Relaxed structures: amorphous Co50B32Ni18

A learned potential made each cell by melting and quenching, and DFT then relaxed it at 0 K.

A cell of the glass, with its volume free (32 B, 50 Co and 18 Ni atoms), relaxed in r2SCAN:
100
Lattice="9.6612 0 0 0 9.6612 0 0 0 9.6612" pbc="T T T"
B 6.257 4.908 0.104
B 0.29 3.095 0.247
Ni 6.985 6.669 0.437
Co 3.198 4.265 0.586
Ni 8.085 4.263 0.829
B 7.611 0.352 1.033
Ni 5.713 3.219 1.027
Co 0.735 4.881 1.024
B 0.583 6.942 1.001
Ni 4.539 7.873 1.009
Co 2.858 0.349 1.29
B 3.861 2.294 1.333
B 3.574 6.089 1.322
Ni 0.084 0.939 1.424
Co 8.645 8.196 1.386
Co 5.476 0.785 1.466
Co 2.268 7.63 1.831
Co 1.841 2.695 1.86
B 9.446 3 1.924
Co 5.522 5.539 1.907
Co 7.618 2.142 1.956
Co 7.821 6.099 2.516
Co 6.343 8.101 2.544
B 4.408 9.074 2.583
Co 2.212 5.203 2.711
B 1.641 0.887 2.898
B 5.639 2.278 2.889
Ni 4.117 3.788 2.87
Co 0.341 6.702 2.953
Co 7.868 0.159 3.12
Co 4.081 6.724 3.216
Co 3.557 1.524 3.308
Ni 6.772 3.962 3.281
Ni 9.217 4.352 3.336
Co 0.439 9.002 3.349
B 8.256 7.895 3.452
Co 9.316 1.977 3.847
Co 2.947 8.832 3.845
Co 5.584 0.467 3.868
B 2.211 6.898 3.934
B 7.109 1.931 4.062
B 5.044 8.182 4.224
B 5.215 4.758 4.274
Co 6.258 6.344 4.265
Ni 1.84 3.137 4.425
Co 1.028 5.45 4.819
Co 1.603 0.789 4.927
Co 5.282 2.811 4.923
Co 3.34 4.975 4.869
Co 8.642 6.559 4.86
Co 6.896 8.451 5.126
B 3.392 1.955 5.269
B 9.473 3.713 5.273
Co 8.892 0.09 5.421
B 6.463 0.899 5.536
Co 7.533 4.518 5.493
Co 3.694 7.207 5.534
Co 1.157 7.795 5.517
B 2.704 9.059 5.851
Co 7.801 2.244 6.021
Ni 4.735 9.38 6.019
B 7.108 6.414 6.122
B 1.318 4.118 6.288
Ni 5.27 5.174 6.356
Co 0.627 2.241 6.475
Co 3.205 3.397 6.681
Ni 9.425 5.324 6.877
Co 2.199 5.82 6.907
Co 8.604 7.759 6.91
Co 2.867 1.03 7.011
Ni 5.331 1.789 7.104
B 6.624 3.519 7.088
Co 7.044 0.019 7.229
Co 0.729 9.477 7.161
Co 5.96 7.519 7.348
B 4.016 6.528 7.438
B 8.739 1.279 7.549
B 0.843 7.207 7.62
Co 2.722 8.137 7.596
Ni 7.206 5.395 7.958
Co 8.714 3.246 8.173
B 3.372 4.863 8.222
Ni 5.026 3.7 8.408
Ni 1.421 3.987 8.421
B 7.677 7.688 8.592
Co 4.351 0.138 8.719
B 4.456 7.828 8.659
B 2.349 0.253 8.836
Co 0.775 1.525 8.792
B 6.988 3.572 8.941
Co 9.257 6.49 9.044
Ni 8.634 9.523 8.973
Co 6.91 1.597 9.102
Co 3.014 2.223 9.123
Co 4.717 5.965 9.217
Co 2.167 6.331 9.344
B 4.932 1.866 9.418
Co 1.007 8.524 9.446
Ni 6.399 8.834 9.52
B 2.977 8.427 9.615

A cell of the glass, with its volume free (32 B, 50 Co and 18 Ni atoms), relaxed in r2SCAN:
100
Lattice="9.663 0 0 0 9.663 0 0 0 9.663" pbc="T T T"
B 8.499 6.758 0.086
Co 4.883 9.057 0.164
Ni 9.616 8.625 0.318
B 3.114 3.788 0.442
B 8.173 0.497 0.541
Co 2.451 1.956 0.491
Co 4.886 2.144 0.458
Ni 7.219 8.287 0.498
B 3.639 6.5 0.643
Co 4.918 4.587 0.697
B 9.43 5.352 0.706
B 3.089 9.641 0.727
Co 7.356 5.36 1.161
Ni 5.48 6.874 1.219
Ni 1.796 5.961 1.321
Co 8.705 3.511 1.44
Co 6.534 0.975 1.724
B 9.119 1.249 1.844
B 1.949 4.039 1.778
B 8.678 7.37 1.799
Ni 1.435 0.317 1.913
Ni 3.387 8.009 2.036
Co 6.148 3.156 2.247
Ni 4.046 0.773 2.278
Co 3.572 3.105 2.385
Co 0.911 2.525 2.527
Co 0.906 7.845 2.464
B 5.835 5.272 2.601
Co 8.266 9.237 2.553
Ni 9.448 5.665 2.685
Ni 3.784 5.635 2.768
Co 5.792 8.778 2.82
B 5.217 6.939 3.14
Co 7.223 6.886 3.098
Co 8.194 2.118 3.389
B 9.411 3.801 3.589
Co 7.503 4.533 3.635
Co 1.803 4.429 3.76
B 1.921 1.658 3.964
Co 2.454 9.265 4.035
Co 4.903 3.818 4.137
B 4.45 9.582 4.083
Co 0.184 0.524 4.161
Co 6.092 1.076 4.263
Ni 1.886 6.877 4.335
Co 9.088 7.667 4.31
B 7.802 0.075 4.437
B 6.736 2.96 4.539
Ni 3.742 1.745 4.558
Co 4.141 7.659 4.609
B 3.382 5.34 4.692
Co 5.636 5.847 4.791
Ni 9.498 5.21 5.066
B 7.665 6.201 5.059
Co 0.595 2.789 5.236
Ni 6.577 8.166 5.174
B 1.03 8.687 5.418
B 1.903 5.411 5.698
Co 7.906 1.805 5.822
Co 2.98 3.614 5.948
Co 1.974 0.874 5.968
Co 4.663 0.039 6.119
Co 5.475 2.66 6.14
Ni 7.404 4.234 6.121
Co 8.714 9.122 6.116
B 6.727 0.295 6.221
B 5.288 4.57 6.418
Co 0.588 7.055 6.447
Ni 3.859 5.936 6.539
B 4.98 7.639 6.516
B 0.06 1.241 6.648
Co 2.747 8.213 6.588
B 3.7 1.788 6.676
B 8.594 5.884 6.724
Co 6.537 6.322 6.947
Co 0.921 4.665 7.245
B 2.15 6.488 7.447
B 7.045 2.697 7.508
Co 9.046 2.902 7.707
Co 0.797 9.283 7.744
Co 1.656 2.357 7.759
Co 6.33 8.654 7.755
Ni 8.422 7.536 7.944
B 4.309 8.618 7.916
Ni 5.581 1.302 8.005
Co 8.137 0.64 8.082
Co 3.172 0.53 8.214
Co 3.836 3.218 8.256
Ni 6.012 4.339 8.28
Co 8.345 4.998 8.565
Co 4.819 6.807 8.607
Co 2.936 5.34 8.842
Co 0.703 6.43 8.868
B 6.763 6.446 9.06
Co 2.612 7.938 9.17
B 6.577 0.432 9.44
B 1.583 0.139 9.508
Co 7.274 2.541 9.525
Co 0.983 3.94 9.597
Co 0.139 1.59 9.659

A cell of the glass, with its volume free (32 B, 50 Co and 18 Ni atoms), relaxed in r2SCAN:
100
Lattice="9.6805 0 0 0 9.6805 0 0 0 9.6805" pbc="T T T"
Co 7.465 2.67 0.048
Co 3.44 0.391 0.094
Ni 5.791 1.052 0.074
B 1.223 4.242 0.052
B 7.197 6.211 0.139
Co 7.326 8.637 0.054
Ni 0.88 6.272 0.164
Ni 8.969 0.749 0.419
Ni 5.014 3.532 0.376
Co 3.317 7.69 0.492
Co 0.553 2.632 1.025
B 1.559 0.788 1.054
B 4.248 5.279 1.053
Ni 0.714 8.569 1.059
B 7.072 0.473 1.473
Co 8.412 6.928 1.499
B 8.417 3.386 1.628
Co 2.584 3.719 1.637
Co 4.989 9.095 1.565
Co 6.969 4.863 1.71
Co 4.158 1.84 1.788
B 8.552 9.129 1.867
Co 2.6 6.023 2.01
Co 6.417 2.385 2.143
Co 0.155 4.827 2.067
Ni 5.191 6.686 2.124
B 0.606 6.762 2.108
B 2.106 1.856 2.404
Co 2.859 9.597 2.517
Ni 4.689 4.282 2.694
B 1.785 7.856 2.659
Co 6.876 8.438 2.683
Co 0.487 0.685 2.805
B 3.543 7.666 2.777
B 7.104 6.513 2.966
Co 7.855 0.854 3.342
Co 0.973 3.137 3.467
B 2.653 4.606 3.523
Ni 9.382 8.132 3.499
Ni 8.112 3.284 3.578
Co 5.241 0.851 3.796
Co 3.366 2.669 3.891
Co 8.608 5.653 4.011
Co 1.247 6.156 3.986
Co 6.054 5.41 4.238
Co 4.873 8.256 4.162
Co 3.615 6.215 4.435
B 6.749 9.329 4.43
B 9.301 1.844 4.458
Ni 5.734 3.089 4.548
Co 2.289 8.305 4.554
Co 2.065 0.968 4.69
B 4.181 4.368 4.773
Co 7.091 7.389 4.935
B 0.484 9.394 4.955
B 3.842 0.036 5.273
B 1.194 2.589 5.29
B 7.373 4.149 5.297
Co 2.096 4.397 5.494
Ni 7.401 1.91 5.632
Co 9.34 3.699 5.648
B 5.242 6.658 5.589
B 5.043 1.563 5.733
B 0.447 5.545 5.732
Ni 8.279 9.324 5.661
B 2.11 6.579 5.855
Co 0.25 7.506 5.939
Co 5.847 9.498 6.226
Co 4.006 3.138 6.336
Ni 0.02 1.282 6.382
Ni 8.201 5.706 6.414
Co 3.88 7.995 6.458
Co 5.892 4.692 6.61
B 8.099 7.675 6.727
Ni 1.745 9.267 6.681
Co 3.724 5.648 6.901
Co 1.963 2.316 7.025
Co 3.77 0.787 7.275
Co 6.214 7.102 7.26
Co 7.875 3.523 7.462
B 2.646 4.078 7.591
Co 5.757 2.248 7.677
Ni 0.78 4.878 7.686
B 7.151 8.837 7.718
Co 1.853 7.184 7.858
Co 7.76 1.063 7.969
Ni 9.334 8.948 7.961
B 4.411 4.027 8.142
B 7.189 5.424 8.197
B 3.91 7.07 8.335
B 3.028 8.737 8.268
Co 0.067 2.607 8.456
B 6.238 3.992 8.597
Co 8.584 6.851 8.572
Co 5.124 8.749 8.61
Co 1.406 0.686 8.726
Co 5.356 5.795 9.131
Ni 2.891 2.709 9.161
Co 2.958 5.243 9.239
Co 8.781 4.637 9.572

A cell of the glass, with its volume free (32 B, 50 Co and 18 Ni atoms), relaxed in r2SCAN:
100
Lattice="9.6728 0 0 0 9.6728 0 0 0 9.6728" pbc="T T T"
B 4.459 2.085 0.048
B 0.587 1.727 0.116
Co 6.381 1.666 0.124
B 3.804 3.787 0.22
Co 8.777 7.428 0.334
Co 8.014 4.947 0.487
Ni 6.489 8.758 0.548
Ni 1.723 6.468 0.591
Co 2.576 1.886 0.73
B 0.311 4.93 0.83
Co 8.582 2.308 0.857
B 6.854 3.433 1.15
Co 5.631 5.265 1.07
Co 4.274 7.438 1.059
Co 2.502 8.979 1.1
Co 9.65 0.017 1.222
B 7.671 0.599 1.224
Co 4.758 0.535 1.586
B 0.8 7.89 1.75
B 0.66 2.339 1.784
Co 4.891 3.087 1.769
Ni 3.422 5.024 1.819
Co 7.082 6.871 1.959
Ni 9.508 6.181 2.337
Co 1.347 4.27 2.434
B 5.623 8.335 2.37
B 3 0.693 2.542
Co 6.775 1.934 2.571
Co 8.819 3.738 2.713
Co 7.422 9.186 2.848
Co 2.366 6.931 2.931
B 9.116 8.152 2.919
Co 6.725 4.626 3.009
Co 5.021 6.413 3.052
Co 1.867 2.053 3.232
Co 9.112 1.29 3.25
B 3.077 3.551 3.322
Ni 1.289 9.25 3.342
Co 3.883 8.741 3.372
Co 4.494 1.809 3.74
B 7.881 2.557 4.105
Co 4.611 4.347 4.114
B 9.57 5.214 4.093
Ni 7.953 6.613 4.214
B 6.141 2.988 4.284
Co 5.994 8.046 4.443
Co 0.589 7.176 4.486
Co 2.097 5.129 4.635
B 4.927 0.083 4.741
B 0.782 1.138 4.746
B 2.398 8.076 4.734
Co 6.728 0.998 4.825
Co 0.511 3.39 4.769
Ni 2.786 0.691 4.914
Co 8.729 9.046 4.942
Co 3.854 6.645 4.97
Co 7.826 4.201 5.112
Ni 3.056 3.026 5.428
Ni 6.066 5.764 5.48
Co 8.769 1.802 5.812
Co 3.834 8.698 6.115
B 6.005 9.191 6.051
Co 5.562 3.495 6.206
Co 9.35 5.793 6.165
Ni 1.331 9.041 6.155
Co 4.695 1.261 6.394
Co 1.946 6.713 6.484
Ni 7.379 7.621 6.545
B 7.643 0.23 6.628
Co 1.315 1.794 6.642
B 9.158 3.756 6.551
Co 3.71 5.007 6.657
B 9.458 0.275 7.022
Co 1.517 4.165 6.999
B 2.815 0.55 7.094
Ni 4.962 7.12 7.193
Ni 7.087 2.091 7.481
B 5.607 5.281 7.495
Co 7.553 4.711 7.565
Ni 9.64 8.01 7.784
Co 6.062 9.392 7.935
Co 3.415 2.676 7.981
B 8.249 6.542 8.107
B 5.273 1.728 8.184
B 2.157 5.734 8.231
Ni 9.375 2.957 8.32
Co 2.759 7.817 8.433
B 1.594 2.383 8.548
B 7.625 8.191 8.514
Co 1.339 0.274 8.625
Ni 0.166 5.526 8.562
Co 3.885 0.269 8.813
Ni 8.401 0.364 8.78
Ni 5.574 3.761 8.796
B 4.828 8.077 8.921
Co 3.993 5.68 9.028
Co 6.436 6.572 8.978
B 7.531 3.261 9.088
Co 1.925 4.145 9.475
B 0.934 8.247 9.603
